Relaxed point defects in TeHg5S4 (I-4)

Each is one defect in a periodic cell, named by the atoms that it adds and removes. Nearby atoms may have rearranged, and its site needn't be the most stable one. Unless it was free, the lattice is the bulk crystal's, which may come from another functional.

One S vacancy (Hg25S19Te5, charge +2), relaxed in r2SCAN+rVV10:
49
Lattice="0 9.492 0 -9.492 0 0 -4.746 4.746 15.089" pbc="T T T"
S -5.64 7.622 0.029
Hg -5.855 2.769 1.2
Hg -3.697 6.62 1.352
Hg -9.47 4.71 1.455
Hg -7.547 8.386 1.522
Hg -2.077 1.027 1.653
S -6.494 10.369 2.879
S -1.022 2.947 3.019
Te -4.748 4.628 3.023
S -8.611 6.58 3.019
S -2.942 8.519 2.975
Hg -8.604 1.656 3.814
Hg -6.51 6.254 4.295
Hg -10.488 7.72 4.352
Hg -4.716 9.512 4.51
Hg -2.763 3.763 4.801
S -11.21 5.743 5.957
Te -9.372 9.625 6.032
S -3.725 11.292 6.039
S -5.648 7.715 6.09
Hg -3.641 6.707 7.291
Hg -7.544 8.376 7.702
Hg -11.398 10.474 7.732
Hg -5.275 2.479 7.851
Hg -9.97 4.922 7.937
S -2.933 8.529 8.998
Te -4.799 4.859 9.05
S -8.543 6.58 9.133
S -6.617 10.325 9.107
S -10.483 12.353 9.17
Hg -10.56 7.593 10.429
Hg -8.432 11.483 10.448
Hg -4.708 9.413 10.63
Hg -12.385 3.74 10.802
Hg -6.789 5.771 10.869
S -11.297 5.685 12.019
S -5.692 7.638 12.134
Te -9.473 9.492 12.085
S -3.828 11.302 12.102
S -7.678 13.271 12.09
Hg -13.179 6.666 13.371
Hg -5.779 12.257 13.43
Hg -9.534 4.736 13.597
Hg -11.452 10.558 13.717
Hg -7.512 8.466 13.773
S -12.439 8.563 14.992
Te -4.795 4.778 15.084
S -8.572 6.582 15.084
S -6.558 10.431 15.065

One S vacancy (Hg25S19Te5, charge -2), loosely relaxed in r2SCAN+rVV10:
49
Lattice="0 9.492 0 -9.492 0 0 -4.746 4.746 15.089" pbc="T T T"
S -3.792 1.766 0.047
S -7.624 3.704 0.013
S -5.684 7.62 0.03
Te -9.42 9.354 0.036
Hg -3.607 6.711 1.293
Hg -5.813 2.562 1.521
Hg -9.548 4.61 1.561
Hg -1.88 1.044 1.693
Hg -7.412 8.394 1.866
Te -4.722 4.741 2.904
S -2.874 8.527 2.981
S -10.217 2.771 3.142
S -8.489 6.432 3.13
S -6.767 10.427 3.184
Hg -10.458 7.549 4.417
Hg -2.694 3.619 4.521
Hg -4.793 9.476 4.467
Hg -6.796 5.461 4.844
Hg -8.697 3.116 5.628
Te -9.38 9.693 5.844
S -1.957 5.723 5.969
S -5.768 7.612 6.003
S -3.804 11.318 6.022
Hg -5.769 3.498 6.498
Hg -3.823 6.778 7.405
Hg -9.681 4.826 7.593
Hg -7.564 8.601 7.631
Hg -11.418 10.429 7.59
S -6.458 10.57 8.829
Te -4.741 4.613 8.99
S -8.548 6.617 9.003
S -2.917 8.555 9.045
S -10.452 12.347 9.092
Hg -8.342 11.407 10.223
Hg -10.538 7.499 10.41
Hg -4.92 9.468 10.477
Hg -6.676 5.735 10.626
Hg -12.304 3.569 10.749
S -11.34 5.62 12.007
Te -9.454 9.51 12.037
S -7.687 13.263 11.993
S -5.677 7.595 12.077
S -13.29 11.185 12.116
Hg -5.783 12.269 13.324
Hg -13.198 6.644 13.455
Hg -9.498 4.716 13.572
Hg -7.541 8.387 13.748
Hg -11.447 10.431 13.823
S -6.49 10.372 15.009

One Te vacancy (Hg25S20Te4, charge +2), relaxed in r2SCAN+rVV10:
49
Lattice="0 9.492 0 -9.492 0 0 -4.746 4.746 15.089" pbc="T T T"
S -3.672 1.791 0.048
S -5.819 7.7 0.05
Hg -5.709 2.779 1.26
Hg -3.795 6.692 1.267
Hg -9.496 4.737 1.387
Hg -2.255 1.172 2.088
Hg -7.251 8.303 2.091
S -6.547 0.989 2.968
S -10.384 2.964 3.028
Te -4.76 4.738 3
S -8.605 6.51 3.034
S -2.957 8.489 2.974
Hg -8.457 1.927 4.384
Hg -10.531 7.565 4.382
Hg -4.749 9.498 4.6
Hg -2.779 3.755 4.724
Hg -6.714 5.746 4.745
S -7.692 3.789 6.003
S -11.297 5.702 6.003
S -5.697 7.653 6.061
Te -9.491 9.49 6.067
S -3.798 11.344 6.056
Hg -5.808 2.777 7.347
Hg -3.69 6.715 7.343
Hg -9.497 4.745 7.553
Hg -7.505 8.443 7.739
Hg -11.477 10.561 7.727
Te -4.746 4.747 9.026
S -2.912 8.547 9.01
S -6.577 10.45 9.026
S -10.456 2.939 9.089
S -8.524 6.558 9.081
Hg -10.491 7.538 10.315
Hg -8.499 11.446 10.334
Hg -4.736 9.497 10.498
Hg -12.331 3.687 10.714
Hg -6.66 5.815 10.712
S -7.726 3.863 12.023
S -11.248 5.639 12.017
S -5.724 7.705 12.133
Te -9.495 9.49 12.074
S -13.261 11.292 12.142
Hg -13.018 7.002 12.983
Hg -5.972 11.982 12.997
Hg -9.494 4.744 13.668
Hg -7.554 8.518 13.816
Hg -11.432 10.467 13.823
S -12.421 8.429 15.032
S -6.565 10.552 15.039

One Te vacancy (Hg25S20Te4, charge -2), relaxed in r2SCAN+rVV10:
49
Lattice="0 9.492 0 -9.492 0 0 -4.746 4.746 15.089" pbc="T T T"
Hg -1.513 0.498 0.898
Hg -5.735 2.844 1.151
Hg -3.727 6.753 1.281
Hg -9.494 4.674 1.448
Hg -7.185 8.319 1.879
S -1 2.67 2.719
S -2.809 8.663 2.815
S -6.561 1.001 2.935
Te -4.762 4.753 2.979
S -8.597 6.586 2.992
Hg -8.563 2.006 4.223
Hg -10.64 7.542 4.356
Hg -4.626 9.514 4.431
Hg -2.684 3.563 4.471
Hg -6.738 5.798 4.714
S -11.344 5.61 5.919
S -7.708 3.775 5.957
S -5.655 7.7 6.017
Te -9.465 9.49 6.014
S -3.756 11.332 6.04
Hg -5.767 2.794 7.328
Hg -3.686 6.702 7.372
Hg -9.507 4.776 7.545
Hg -7.488 8.441 7.747
Hg -11.431 10.481 7.763
S -6.571 10.469 9.041
S -10.432 2.919 9.12
Te -4.78 4.761 9.062
S -8.636 6.608 9.115
S -3.014 8.587 9.091
Hg -10.679 7.475 10.533
Hg -8.39 11.538 10.493
Hg -12.259 3.69 10.772
Hg -6.745 5.928 10.767
Hg -4.838 9.568 10.755
S -7.584 3.884 12.131
Te -9.553 9.546 12.104
S -11.559 5.71 12.19
S -5.56 7.615 12.222
S -4.008 11.528 12.288
Hg -9.509 4.958 13.45
Hg -7.426 8.587 13.704
Hg -11.668 10.45 13.767
Hg -5.646 12.907 13.916
Hg -13.561 5.932 14.038
S -12.523 8.334 14.965
S -6.49 10.629 15.033
S -10.487 12.438 15.022
S -8.42 6.623 15.083

One Hg vacancy (Hg24S20Te5, charge -2), loosely relaxed in r2SCAN+rVV10:
49
Lattice="0 9.492 0 -9.492 0 0 -4.746 4.746 15.089" pbc="T T T"
S -3.771 1.81 0.032
S -5.816 7.791 0.158
Te -9.085 9.252 0.291
Hg -3.765 6.788 1.214
Hg -5.815 2.712 1.43
Hg -1.802 0.904 1.482
Hg -9.424 4.792 1.612
S -6.713 10.277 2.818
S -8.533 6.776 2.876
S -0.954 2.873 3.007
Te -4.743 4.796 2.996
S -2.94 8.57 2.981
Hg -10.519 7.467 4.232
Hg -8.368 1.962 4.252
Hg -4.893 9.558 4.364
Hg -6.874 5.872 4.524
Hg -2.78 3.674 4.644
S -7.669 3.83 5.965
S -11.323 5.681 5.995
S -5.704 7.667 6.005
Te -9.522 9.498 5.987
S -3.819 11.286 6.04
Hg -5.796 2.789 7.326
Hg -3.744 6.718 7.309
Hg -9.491 4.739 7.535
Hg -7.541 8.46 7.651
Hg -11.453 10.535 7.71
Te -4.728 4.738 9.05
S -2.937 8.542 9.015
S -6.553 10.422 9.021
S -10.421 2.918 9.109
S -8.553 6.589 9.084
Hg -10.566 7.507 10.42
Hg -8.423 11.431 10.43
Hg -4.726 9.507 10.618
Hg -6.703 5.808 10.744
Hg -12.263 3.699 10.811
S -7.622 3.811 12.065
S -11.339 5.703 12.086
S -5.659 7.645 12.148
Te -9.532 9.494 12.108
S -13.309 11.327 12.155
Hg -9.514 4.655 13.631
Hg -13.34 6.529 13.608
Hg -5.724 12.502 13.578
Hg -7.52 8.484 13.819
Hg -11.439 10.63 13.914
S -12.404 8.544 15.055
S -6.543 10.466 15.075

One interstitial S atom (Hg25S21Te5, charge -2), loosely relaxed in r2SCAN+rVV10:
51
Lattice="0 9.492 0 -9.492 0 0 -4.746 4.746 15.089" pbc="T T T"
S -3.877 2.066 0.006
S -1.979 5.722 0.046
Hg -7.845 8.135 1.166
Hg -4.159 6.521 1.413
Hg -5.95 2.959 1.509
Hg -9.695 4.629 1.562
Hg -2.274 1.287 1.834
S -6.706 10.182 2.277
S -8.598 6.535 2.936
S -3.137 8.591 2.882
S -10.466 2.899 3.198
Te -4.577 4.586 3.273
Hg -8.496 1.445 3.884
Hg -10.688 7.487 3.996
Hg -4.846 9.665 4.374
Hg -6.857 5.275 4.654
S -6.205 2.026 5.186
Hg -2.32 3.845 5.715
S -5.774 7.535 5.88
Te -9.321 9.211 5.941
S -8.472 3.992 5.988
S -11.192 6.101 6.111
S -3.132 11.187 6.247
Hg -3.701 7.162 7.138
Hg -5.396 2.908 7.287
Hg -7.057 8.799 7.598
Hg -8.685 5.52 7.721
Hg -10.574 10.833 7.713
Te -4.681 4.929 8.96
S -12.258 8.732 8.974
S -6.452 10.629 9.14
S -10.236 3.237 9.23
S -8.457 7.126 9.417
Hg -12.387 3.44 10.536
Hg -11.063 7.23 10.476
Hg -4.74 9.309 10.486
Hg -8.545 11.297 10.456
Hg -6.735 5.715 10.738
Te -9.484 9.245 12.008
S -7.721 13.274 12.033
S -11.391 5.47 12.145
S -5.516 7.548 12.12
S -3.899 11.256 12.092
Hg -5.884 12.172 13.39
Hg -11.402 10.452 13.51
Hg -7.291 8.515 13.623
Hg -9.317 4.902 13.677
Hg -13.037 6.615 13.705
S -10.471 12.379 14.896
Te -5.128 4.801 15.054
S -12.49 8.682 15.059

One interstitial Te atom (Hg25S20Te6, charge -2), loosely relaxed in r2SCAN+rVV10:
51
Lattice="0 9.492 0 -9.492 0 0 -4.746 4.746 15.089" pbc="T T T"
S -7.534 3.606 0.082
S -5.529 7.433 0.072
Hg -3.348 6.231 1.187
Hg -5.355 2.766 1.423
Hg -7.313 8.544 1.506
Hg -1.797 1.261 1.645
Hg -9.257 4.538 1.673
S -2.736 8.464 2.688
S -6.429 0.941 2.874
S -8.654 6.732 2.852
Te -4.92 4.964 2.981
S -1.077 3.037 3.202
Hg -8.45 1.853 3.954
Hg -4.37 8.966 4.327
Hg -10.616 7.453 4.422
Hg -7.075 6.405 4.754
Hg -3.296 4.212 5.133
S -3.701 1.895 5.824
S -7.576 3.443 5.838
Te -9.637 9.612 5.935
S -5.928 8.825 6.093
S -11.29 5.872 6.258
Te -5.637 5.471 6.872
Hg -6.136 11.238 6.914
Hg -9.425 4.465 7.106
Hg -11.628 10.838 7.647
Hg -4.059 7.389 7.844
Hg -8.217 8.259 7.792
S -10.267 2.946 9.05
S -8.462 6.228 9.115
S -12.146 8.808 9.224
S -6.733 10.023 9.2
Te -4.886 3.666 9.318
Hg -8.332 11.461 10.442
Hg -12.013 4.132 10.534
Hg -6.22 5.698 10.542
Hg -10.109 7.497 10.53
Hg -4.6 9.845 10.605
S -5.567 7.675 11.924
S -7.682 3.884 12.011
S -11.25 5.801 12.176
Te -9.58 9.606 12.198
S -13.17 11.531 12.22
Hg -5.918 12.208 13.296
Hg -13.332 6.691 13.472
Hg -7.514 8.319 13.484
Hg -9.574 4.487 13.609
Hg -11.796 10.451 13.955
S -6.255 10.204 14.865
S -8.417 6.462 14.986
Te -4.765 14.135 15.076

One interstitial Hg atom (Hg26S20Te5, charge +2), relaxed in r2SCAN+rVV10:
51
Lattice="0 9.492 0 -9.492 0 0 -4.746 4.746 15.089" pbc="T T T"
S -3.826 1.754 0.022
S -7.702 3.753 0.006
S -1.789 5.638 0.019
S -5.66 7.591 0.013
Te -9.482 9.444 0.117
Hg -5.82 2.699 1.348
Hg -3.677 6.682 1.38
Hg -9.483 4.689 1.606
Hg -2.013 1.038 1.7
Hg -7.458 8.332 1.683
Te -4.748 4.679 2.984
S -2.92 8.525 2.983
S -6.564 10.351 2.963
S -10.412 2.838 3.058
S -8.558 6.55 3.057
Hg -8.432 1.838 4.314
Hg -10.512 7.573 4.322
Hg -4.737 9.471 4.49
Hg -2.785 3.614 4.628
Hg -6.693 5.768 4.639
S -7.742 3.797 5.874
S -11.235 5.598 5.858
S -5.655 7.629 6.022
S -3.841 11.287 6.048
Te -9.492 9.467 6.095
Hg -3.675 6.513 7.087
Hg -5.844 2.873 7.154
Hg -9.509 4.693 7.476
Hg -7.556 8.176 7.596
Hg -11.481 10.677 7.65
S -12.126 8.356 8.762
S -6.774 10.473 8.795
Te -4.759 4.714 8.987
S -10.546 2.995 9.079
S -8.402 6.366 9.072
Hg -10.291 7.377 10.339
Hg -8.614 11.491 10.303
Hg -4.25 8.032 10.435
Hg -5.189 10.845 10.488
Hg -12.286 3.879 10.788
Hg -6.684 5.566 10.874
Te -9.477 9.456 11.985
S -11.301 5.777 12.093
S -7.719 13.139 12.086
S -5.766 7.568 12.175
S -13.216 11.44 12.224
Hg -13.228 6.617 13.543
Hg -9.544 4.686 13.588
Hg -5.845 12.3 13.57
Hg -11.287 10.331 13.878
Hg -7.779 8.56 13.976

S in place of one Hg atom (Hg24S21Te5, charge +1, atomic moments summing to 0.7 μB), loosely relaxed in r2SCAN+rVV10:
50
Lattice="0 9.492 0 -9.492 0 0 -4.746 4.746 15.089" pbc="T T T"
S -7.826 3.812 0.003
S -5.678 7.69 0.023
Te -9.332 9.493 0.061
S -2.025 5.282 0.289
Hg -5.852 2.908 1.162
Hg -2.132 0.793 1.333
Hg -3.972 6.636 1.552
S -0.805 4.53 1.721
Hg -7.409 8.462 1.899
S -1.38 2.929 2.792
S -6.417 1.019 2.942
S -8.316 6.46 2.982
S -2.87 8.489 2.978
Te -4.891 4.64 3.158
Hg -10.305 7.451 4.017
Hg -4.617 9.526 4.528
Hg -8.035 1.93 4.595
Hg -6.713 6.074 4.844
Hg -2.921 3.852 4.945
S -11.215 5.8 5.92
Te -9.598 9.54 5.864
S -7.629 3.925 6.025
S -3.772 11.327 6.133
S -5.579 7.812 6.178
Hg -5.778 2.853 7.414
Hg -3.563 6.773 7.375
Hg -9.557 4.748 7.548
Hg -7.669 8.541 7.601
Hg -11.405 10.55 7.796
Te -4.658 4.794 9.034
S -8.543 6.625 9.017
S -6.534 10.42 8.958
S -10.335 2.92 9.108
S -2.852 8.577 9.065
Hg -10.447 7.579 10.441
Hg -8.33 11.405 10.394
Hg -4.792 9.446 10.54
Hg -6.723 5.823 10.615
Hg -12.258 3.579 10.685
S -11.302 5.635 11.924
S -7.62 3.82 12.004
S -5.589 7.579 12.081
Te -9.527 9.582 12.136
S -13.256 11.232 12.106
Hg -5.556 12.586 13.183
Hg -12.971 6.763 13.411
Hg -9.548 4.663 13.472
Hg -7.54 8.243 13.497
Hg -11.522 10.482 13.974
S -8.679 6.541 15

Te in place of one Hg atom (Hg24S20Te6, charge +2), relaxed in r2SCAN+rVV10:
50
Lattice="0 9.492 0 -9.492 0 0 -4.746 4.746 15.089" pbc="T T T"
S -7.65 3.777 0.007
S -3.635 1.758 0.056
Te -9.253 9.386 0.185
Hg -5.606 2.85 1.18
Hg -3.805 6.684 1.266
Hg -9.564 4.695 1.437
Te -7.232 8.309 1.814
Hg -1.903 0.963 1.881
S -6.642 1.058 2.936
S -0.983 2.961 3.046
Te -4.843 4.783 3.011
S -3.073 8.527 2.953
S -8.775 6.582 3.083
Hg -8.596 2.006 4.454
Hg -10.795 7.586 4.458
Hg -4.818 9.556 4.585
Hg -2.852 3.779 4.7
Hg -6.842 5.828 4.715
S -7.663 3.81 6.009
S -11.338 5.673 6.05
S -5.732 7.677 6.035
S -3.809 11.348 6.045
Te -9.481 9.438 6.055
Hg -5.792 2.774 7.386
Hg -3.761 6.719 7.359
Hg -9.48 4.746 7.567
Hg -11.453 10.55 7.698
Hg -7.498 8.443 7.79
Te -4.746 4.745 9.042
S -2.949 8.57 8.986
S -6.549 10.432 9.044
S -10.388 2.901 9.085
S -8.54 6.562 9.106
Hg -10.55 7.582 10.299
Hg -8.414 11.48 10.406
Hg -4.762 9.418 10.577
Hg -12.25 3.683 10.662
Hg -6.685 5.798 10.72
S -11.287 5.685 11.966
S -7.568 3.807 12.084
Te -9.434 9.459 12.056
S -3.794 11.317 12.05
S -5.639 7.607 12.178
Hg -9.402 4.922 13.434
Hg -13.058 6.746 13.354
Hg -5.735 12.191 13.386
Hg -11.514 10.391 13.611
Hg -7.498 8.445 13.761
S -10.431 12.435 14.875
S -6.603 10.468 15.061

Te in place of one Hg atom (Hg24S20Te6, charge +1, atomic moments summing to 0.6 μB), relaxed in r2SCAN+rVV10:
50
Lattice="0 9.492 0 -9.492 0 0 -4.746 4.746 15.089" pbc="T T T"
S -3.737 1.804 0.037
Te -9.292 9.406 0.112
Hg -5.703 2.878 1.213
Hg -3.638 6.634 1.266
Hg -9.484 4.745 1.475
Hg -1.868 0.957 1.657
Te -6.968 8.181 2.014
S -3.036 8.562 2.921
S -6.585 1.028 2.988
S -1.012 2.95 2.99
Te -4.834 4.804 3.014
S -8.692 6.526 3.177
Hg -8.64 1.979 4.368
Hg -10.766 7.586 4.389
Hg -4.739 9.55 4.602
Hg -2.845 3.743 4.654
Hg -6.802 5.745 4.84
S -7.698 3.722 6.032
S -11.338 5.671 6.003
Te -9.472 9.429 6.034
S -5.695 7.668 6.05
S -3.783 11.355 6.075
Hg -5.78 2.764 7.396
Hg -3.72 6.694 7.371
Hg -9.505 4.758 7.55
Hg -11.413 10.54 7.703
Hg -7.486 8.427 7.766
S -2.944 8.573 8.983
S -6.573 10.428 9.034
S -10.42 2.921 9.082
Te -4.754 4.743 9.052
S -8.573 6.573 9.088
Hg -10.562 7.586 10.343
Hg -8.452 11.452 10.388
Hg -4.742 9.482 10.56
Hg -12.25 3.701 10.712
Hg -6.724 5.792 10.72
S -7.663 3.812 12.038
S -11.353 5.727 11.989
S -5.688 7.658 12.093
Te -9.472 9.485 12.078
S -3.855 11.359 12.069
Hg -13.257 6.65 13.403
Hg -5.774 12.403 13.431
Hg -9.478 4.913 13.451
Hg -11.56 10.469 13.633
Hg -7.496 8.442 13.756
S -12.427 8.533 15.039
S -6.511 10.446 14.997
S -10.352 12.4 14.954

Hg in place of one S atom (Hg26S19Te5, charge +2), relaxed in r2SCAN+rVV10:
50
Lattice="0 9.492 0 -9.492 0 0 -4.746 4.746 15.089" pbc="T T T"
S -3.814 1.799 0.004
Te -0.051 9.495 0.038
S -5.662 7.607 0.052
Hg -5.835 2.752 1.178
Hg -3.71 6.644 1.392
Hg -9.514 4.738 1.473
Hg -7.546 8.369 1.584
Hg -2.073 1.016 1.698
S -6.492 10.368 2.9
S -1.021 2.944 3.048
Te -4.738 4.601 3.016
S -2.953 8.515 3.013
S -8.607 6.558 3.054
Hg -8.565 1.716 3.86
Hg -6.552 6.091 4.402
Hg -10.497 7.686 4.372
Hg -4.765 9.467 4.545
Hg -2.783 3.735 4.818
S -11.243 5.726 5.979
Te -9.398 9.615 6.03
Hg -7.641 3.773 6.063
S -5.675 7.665 6.114
S -3.753 11.26 6.058
Hg -3.661 6.685 7.338
Hg -7.584 8.36 7.7
Hg -11.431 10.432 7.747
Hg -5.379 2.507 7.787
Hg -9.893 4.87 7.888
S -2.951 8.508 9.031
Te -4.809 4.826 9.083
S -8.564 6.566 9.148
S -6.634 10.311 9.097
S -10.48 12.33 9.157
Hg -10.592 7.537 10.458
Hg -8.452 11.44 10.463
Hg -4.737 9.444 10.637
Hg -12.359 3.694 10.787
Hg -6.793 5.777 10.878
S -11.323 5.649 12.05
S -5.69 7.634 12.142
Te -9.491 9.459 12.095
S -3.828 11.29 12.128
S -7.684 13.254 12.08
Hg -13.201 6.645 13.412
Hg -5.79 12.26 13.441
Hg -9.533 4.694 13.6
Hg -7.513 8.444 13.782
Hg -11.459 10.52 13.754
S -12.464 8.541 15.031
S -6.591 10.429 15.074

Hg in place of one Te atom (Hg26S20Te4, charge +2), relaxed in r2SCAN+rVV10:
50
Lattice="0 9.492 0 -9.492 0 0 -4.746 4.746 15.089" pbc="T T T"
S -5.84 7.712 0.032
S -3.684 1.797 0.062
Hg -5.728 2.778 1.271
Hg -9.51 4.761 1.338
Hg -3.812 6.716 1.254
Hg -7.355 8.353 2.002
Hg -2.166 1.136 2.057
S -6.605 1.001 2.954
S -10.398 2.995 3.001
Te -4.779 4.76 2.984
S -8.63 6.525 3.004
S -2.97 8.5 2.962
Hg -8.482 1.994 4.402
Hg -10.56 7.535 4.378
Hg -4.796 9.515 4.55
Hg -2.812 3.749 4.698
Hg -6.73 5.783 4.71
S -7.689 3.828 6.005
S -11.331 5.693 5.997
S -5.715 7.675 6.043
Te -9.518 9.5 6.026
S -3.828 11.345 6.031
Hg -3.72 6.727 7.339
Hg -5.812 2.79 7.363
Hg -9.514 4.758 7.55
Hg -7.538 8.467 7.709
Hg -11.496 10.564 7.693
Te -4.763 4.764 9.032
S -2.95 8.569 9
S -6.592 10.453 9.021
S -10.456 2.93 9.073
S -8.576 6.595 9.069
Hg -10.555 7.557 10.33
Hg -8.501 11.444 10.347
Hg -4.763 9.502 10.522
Hg -12.311 3.693 10.693
Hg -6.723 5.83 10.674
S -7.745 3.879 12.02
S -11.276 5.648 12.025
S -5.752 7.696 12.125
Te -9.507 9.488 12.07
S -13.279 11.314 12.131
Hg -13.092 6.927 13.047
Hg -5.943 12.084 13.045
Hg -9.502 4.772 13.667
Hg -7.571 8.505 13.811
Hg -11.449 10.48 13.794
Hg -4.774 4.754 15.034
S -12.427 8.439 15.018
S -6.595 10.566 15.014
